Relaxed structures: P-3m1 ZrS2(0001) on R-3 BaSnF6(11-20)

8 cells of ZrS2(0001) on 3 of BaSnF6(11-20), with [11-20] along [0001]; the film is strained by −0.5% and −0.5% in the plane and +0.5% along its normal. The learned potential PET-MAD placed the film on the substrate, for up to three pairs of terminations. DFT then relaxed up to 6 Å on each side of the interface, with the rest of the substrate held and the rest of the film rigid, and the same atoms of each slab alone.

The interface (15 Ba, 90 F, 64 S, 15 Sn and 32 Zr atoms), relaxed in r2SCAN+rVV10:
216
Lattice="3.6585 6.3382 0 -10.9806 6.3382 0 0 0 53.76" pbc="T T F"
F 0.851 2.129 6.616
F -5.25 8.467 6.616
F -0.37 8.467 6.616
F -6.449 3.863 6.924
F -1.569 3.863 6.924
F -7.67 10.201 6.924
F -3.837 4.99 7.603
F 1.042 4.99 7.603
F -5.059 11.329 7.603
Sn -3.077 3.184 7.966
Sn 1.802 3.184 7.966
Sn -4.299 9.522 7.966
Ba -6.084 6.325 8.189
Ba -1.204 6.325 8.189
Ba -7.305 12.664 8.189
F -2.262 1.412 8.405
F -8.363 7.75 8.405
F -3.484 7.75 8.405
F -4.569 2.666 9.175
F 0.311 2.666 9.175
F -5.79 9.004 9.175
F -2.153 4.037 9.527
F -8.254 10.375 9.527
F -3.374 10.375 9.527
F -9.478 5.479 10.286
F -4.598 5.479 10.286
F 0.281 5.479 10.286
F -0.87 0.502 10.707
F -6.971 6.84 10.707
F -2.091 6.84 10.707
F -9.217 8.132 11.358
F -4.337 8.132 11.358
F 0.543 8.132 11.358
Ba -0.621 3.169 11.723
Ba -6.721 9.507 11.723
Ba -1.842 9.507 11.723
Sn -8.54 6.334 11.803
Sn -3.66 6.334 11.803
Sn 1.22 6.334 11.803
F -2.982 4.525 12.203
F 1.898 4.525 12.203
F -4.203 10.863 12.203
F -5.235 5.825 12.875
F -0.356 5.825 12.875
F -6.456 12.163 12.875
F -1.488 0.873 13.29
F -7.589 7.211 13.29
F -2.71 7.211 13.29
F 0.878 2.297 13.946
F -5.223 8.635 13.946
F -0.343 8.635 13.946
F -6.356 3.682 14.361
F -1.476 3.682 14.361
F -7.577 10.02 14.361
F -8.609 4.983 15.033
F -3.729 4.983 15.033
F 1.15 4.983 15.033
Ba 0 0 15.448
Sn -3.05 3.169 15.448
Sn 1.829 3.169 15.448
Ba -6.101 6.338 15.448
Ba -1.221 6.338 15.448
Sn -4.272 9.507 15.448
F -8.472 7.694 15.863
F -3.593 7.694 15.863
F 1.287 7.694 15.863
F 0.255 2.656 16.535
F -5.846 8.994 16.535
F -0.966 8.994 16.535
F -6.979 4.042 16.95
F -2.099 4.042 16.95
F -8.2 10.38 16.95
F -4.613 5.466 17.606
F 0.267 5.466 17.606
F -5.834 11.804 17.606
F -0.866 0.513 18.021
F -6.967 6.851 18.021
F -2.087 6.851 18.021
F -3.119 1.814 18.693
F -9.22 8.152 18.693
F -4.34 8.152 18.693
Ba -5.481 3.176 19.143
Ba -0.605 3.172 19.144
Sn -8.543 6.345 19.094
Sn -3.661 6.346 19.092
Sn 1.216 6.344 19.091
Ba -6.705 9.512 19.143
F -7.866 4.545 19.521
F -2.987 4.546 19.523
F 1.893 4.545 19.527
F -10.117 5.841 20.178
F -0.351 5.849 20.188
F -5.224 5.85 20.191
F -7.593 7.198 20.604
F -2.718 7.198 20.607
F 2.152 7.19 20.612
F -3.959 2.326 21.332
F 0.932 2.272 21.285
F -5.155 8.664 21.312
F -6.383 3.716 21.66
F -1.526 3.671 21.663
F -7.638 10.001 21.686
F 1.032 4.918 22.443
F -5.07 11.299 22.405
F -3.801 4.973 22.473
Ba 3.607 6.317 22.709
Ba -6.086 6.408 22.71
Ba -1.23 6.381 22.722
Sn -9.16 9.468 22.843
Sn -4.229 9.549 22.84
Sn -3.018 3.178 22.869
F -2.317 1.355 23.268
F -8.384 7.69 23.269
F -3.472 7.76 23.264
F 0.271 2.446 23.822
F -5.737 8.899 23.896
F -0.895 8.909 23.914
F -2.005 4.209 24.194
F -6.95 4.313 24.166
F -8.236 10.488 24.234
S -3.072 2.987 26.734
S 0.589 3.017 26.731
S -8.57 6.187 26.674
S -4.903 6.181 26.656
S -1.232 6.194 26.683
S 2.421 6.199 26.694
S -6.735 9.346 26.725
S -3.065 9.313 26.727
Zr -6.735 5.112 28.113
Zr -3.07 5.115 28.122
Zr 0.596 5.125 28.149
Zr -6.731 11.459 28.145
Zr -1.234 1.964 28.178
Zr -8.557 8.299 28.159
Zr -4.904 8.292 28.157
Zr -1.242 8.293 28.189
S -4.903 4.088 29.588
S -1.243 4.09 29.599
S -10.381 7.226 29.61
S -6.729 7.21 29.591
S -3.08 7.208 29.604
S 0.595 7.225 29.62
S -8.556 10.415 29.603
S -4.894 10.41 29.589
S -3.073 3.013 32.579
S 0.587 3.013 32.579
S -8.563 6.182 32.579
S -4.904 6.182 32.579
S -1.244 6.182 32.579
S 2.416 6.182 32.579
S -6.734 9.351 32.579
S -3.074 9.351 32.579
Zr -1.243 1.957 34.028
Zr -6.733 5.126 34.028
Zr -3.074 5.126 34.028
Zr 0.586 5.126 34.028
Zr -8.564 8.295 34.028
Zr -4.904 8.295 34.028
Zr -1.244 8.295 34.028
Zr -6.735 11.464 34.028
S -4.903 4.069 35.476
S -1.244 4.069 35.476
S -10.394 7.239 35.476
S -6.734 7.239 35.476
S -3.074 7.239 35.476
S 0.586 7.239 35.476
S -8.564 10.408 35.476
S -4.905 10.408 35.476
S -3.073 3.013 38.467
S 0.587 3.013 38.467
S -8.563 6.182 38.467
S -4.904 6.182 38.467
S -1.244 6.182 38.467
S 2.416 6.182 38.467
S -6.734 9.351 38.467
S -3.074 9.351 38.467
Zr -1.243 1.957 39.916
Zr -6.733 5.126 39.916
Zr -3.074 5.126 39.916
Zr 0.586 5.126 39.916
Zr -8.564 8.295 39.916
Zr -4.904 8.295 39.916
Zr -1.244 8.295 39.916
Zr -6.735 11.464 39.916
S -4.903 4.069 41.364
S -1.244 4.069 41.364
S -10.394 7.239 41.364
S -6.734 7.239 41.364
S -3.074 7.239 41.364
S 0.586 7.239 41.364
S -8.564 10.408 41.364
S -4.905 10.408 41.364
S -3.077 3.009 44.292
S 0.583 3.009 44.292
S -8.567 6.178 44.292
S -4.907 6.178 44.292
S -1.248 6.178 44.292
S 2.412 6.178 44.292
S -6.738 9.347 44.292
S -3.078 9.347 44.292
Zr -1.252 1.947 45.737
Zr -6.743 5.116 45.737
Zr -3.083 5.116 45.737
Zr 0.577 5.116 45.737
Zr -8.573 8.285 45.737
Zr -4.913 8.285 45.737
Zr -1.254 8.285 45.737
Zr -6.744 11.454 45.737
S -4.91 4.064 47.186
S -1.25 4.064 47.186
S -10.4 7.233 47.186
S -6.74 7.233 47.186
S -3.08 7.233 47.186
S 0.579 7.233 47.186
S -8.571 10.402 47.186
S -4.911 10.402 47.186

The strained slab of P-3m1 ZrS2(0001) alone (64 S and 32 Zr atoms), relaxed in r2SCAN+rVV10:
96
Lattice="3.6585 6.3382 0 -10.9806 6.3382 0 0 0 33.6" pbc="T T F"
S -3.076 3.042 6.59
S 0.585 3.042 6.591
S -8.565 6.212 6.59
S -4.906 6.212 6.589
S -1.245 6.212 6.59
S 2.413 6.214 6.589
S -6.737 9.38 6.59
S -3.079 9.381 6.59
Zr -1.246 1.983 8.04
Zr -6.737 5.152 8.04
Zr -3.079 5.153 8.036
Zr 0.584 5.152 8.038
Zr -8.568 8.321 8.041
Zr -4.908 8.321 8.04
Zr -1.248 8.321 8.037
Zr -6.738 11.49 8.034
S -4.905 4.102 9.482
S -1.245 4.103 9.481
S -10.396 7.27 9.483
S -6.736 7.27 9.486
S -3.077 7.271 9.482
S 0.582 7.271 9.482
S -8.566 10.441 9.481
S -4.907 10.439 9.485
S -3.074 3.051 12.404
S 0.586 3.051 12.404
S -8.564 6.22 12.404
S -4.904 6.22 12.404
S -1.245 6.22 12.404
S 2.415 6.22 12.404
S -6.735 9.389 12.404
S -3.075 9.389 12.404
Zr -1.244 1.995 13.853
Zr -6.734 5.164 13.853
Zr -3.074 5.164 13.853
Zr 0.586 5.164 13.853
Zr -8.565 8.333 13.853
Zr -4.905 8.333 13.853
Zr -1.245 8.333 13.853
Zr -6.735 11.502 13.853
S -4.904 4.107 15.301
S -1.244 4.107 15.301
S -10.394 7.277 15.301
S -6.734 7.277 15.301
S -3.075 7.277 15.301
S 0.585 7.277 15.301
S -8.565 10.446 15.301
S -4.905 10.446 15.301
S -3.074 3.051 18.292
S 0.586 3.051 18.292
S -8.564 6.22 18.292
S -4.904 6.22 18.292
S -1.245 6.22 18.292
S 2.415 6.22 18.292
S -6.735 9.389 18.292
S -3.075 9.389 18.292
Zr -1.244 1.995 19.741
Zr -6.734 5.164 19.741
Zr -3.074 5.164 19.741
Zr 0.586 5.164 19.741
Zr -8.565 8.333 19.741
Zr -4.905 8.333 19.741
Zr -1.245 8.333 19.741
Zr -6.735 11.502 19.741
S -4.904 4.107 21.189
S -1.244 4.107 21.189
S -10.394 7.277 21.189
S -6.734 7.277 21.189
S -3.075 7.277 21.189
S 0.585 7.277 21.189
S -8.565 10.446 21.189
S -4.905 10.446 21.189
S -3.078 3.047 24.117
S 0.582 3.047 24.117
S -8.568 6.216 24.117
S -4.908 6.216 24.117
S -1.248 6.216 24.117
S 2.411 6.216 24.117
S -6.739 9.385 24.117
S -3.079 9.385 24.117
Zr -1.253 1.985 25.562
Zr -6.743 5.154 25.562
Zr -3.083 5.154 25.562
Zr 0.576 5.154 25.562
Zr -8.574 8.323 25.562
Zr -4.914 8.323 25.562
Zr -1.254 8.323 25.562
Zr -6.744 11.492 25.562
S -4.91 4.102 27.011
S -1.25 4.102 27.011
S -10.401 7.271 27.011
S -6.741 7.271 27.011
S -3.081 7.271 27.011
S 0.579 7.271 27.011
S -8.571 10.44 27.011
S -4.912 10.44 27.011
